Relaxed structures: I-42d CdSnAs2(110) on P63/mmc WSe2(0001)

2 cells of CdSnAs2(110) on 11 of WSe2(0001), with [1-10] along [5-4-10]; the film is strained by +2.7% and −2.8% in the plane and +0.2% along its normal. The learned potential PET-MAD placed the film on the substrate, for up to three pairs of terminations. DFT then relaxed up to 6 Å on each side of the interface, with the rest of the substrate held and the rest of the film rigid, and the same atoms of each slab alone.

The strained slab of I-42d CdSnAs2(110) alone (44 As, 22 Cd and 22 Sn atoms), relaxed in r2SCAN+rVV10:
88
Lattice="-1.6497 8.5719 0 -11.5476 -2.8573 0 0 0 35.84" pbc="T T F"
As -1.167 0.222 6.683
As -7.766 3.079 6.683
As -6.93 -1.342 6.962
As -1.981 4.372 6.962
Cd -6.179 1.178 7.547
Cd -12.778 4.035 7.547
Sn -11.88 -0.416 7.557
Sn -6.931 5.298 7.558
Cd -2.293 -0.162 9.086
Cd -8.892 2.695 9.086
Sn -8.213 -1.637 9.229
As -10.033 0.241 9.243
Sn -3.264 4.078 9.229
As -5.084 5.956 9.243
As -4.248 1.619 9.281
As -10.847 4.476 9.281
As -6.751 -1.224 11.385
As -0.984 0.154 11.405
Sn -5.702 1.202 11.416
As -7.583 3.011 11.405
Sn -12.301 4.059 11.416
As -1.802 4.491 11.385
Cd -11.49 -0.238 11.451
Cd -6.541 5.477 11.451
Cd -8.165 -1.66 13.569
Sn -2.404 -0.201 13.593
As -10.016 0.217 13.602
As -4.278 1.602 13.56
Sn -9.002 2.657 13.593
Cd -3.216 4.055 13.569
As -10.877 4.459 13.56
As -5.067 5.931 13.602
Sn -11.476 -0.202 15.735
As -0.945 0.217 15.728
As -7.544 3.074 15.728
Sn -6.527 5.513 15.735
As -6.752 -1.255 15.77
Cd -5.691 1.2 15.761
Cd -12.289 4.057 15.761
As -1.803 4.46 15.77
Sn -8.177 -1.629 17.931
Cd -2.391 -0.231 17.907
As -10.052 0.173 17.898
As -4.243 1.645 17.941
Cd -8.99 2.626 17.907
Sn -3.229 4.085 17.931
As -10.841 4.503 17.941
As -5.103 5.888 17.898
As -6.719 -1.212 20.066
Cd -11.464 -0.229 20.1
As -0.978 0.174 20.108
Sn -5.702 1.227 20.073
As -7.577 3.031 20.108
Sn -12.3 4.084 20.073
As -1.77 4.503 20.066
Cd -6.515 5.485 20.1
Cd -8.165 -1.66 22.246
As -4.278 1.602 22.237
Cd -3.216 4.055 22.246
As -10.877 4.459 22.237
Sn -2.404 -0.201 22.269
As -10.016 0.217 22.279
Sn -9.002 2.657 22.269
As -5.067 5.931 22.279
As -6.774 -1.256 24.436
Sn -11.481 -0.193 24.404
As -0.979 0.221 24.441
Cd -5.722 1.195 24.398
As -7.577 3.078 24.441
Cd -12.32 4.053 24.398
As -1.825 4.458 24.436
Sn -6.532 5.522 24.404
Sn -8.211 -1.646 26.62
As -10.047 0.201 26.555
As -4.235 1.595 26.582
Sn -3.262 4.069 26.62
As -10.833 4.452 26.582
As -5.098 5.916 26.555
Cd -2.317 -0.221 26.736
Cd -8.915 2.637 26.736
Cd -11.89 -0.434 28.302
Sn -6.154 1.221 28.287
Sn -12.753 4.078 28.287
Cd -6.942 5.28 28.302
As -6.938 -1.219 28.872
As -1.989 4.496 28.872
As -1.179 0.086 29.139
As -7.777 2.943 29.139
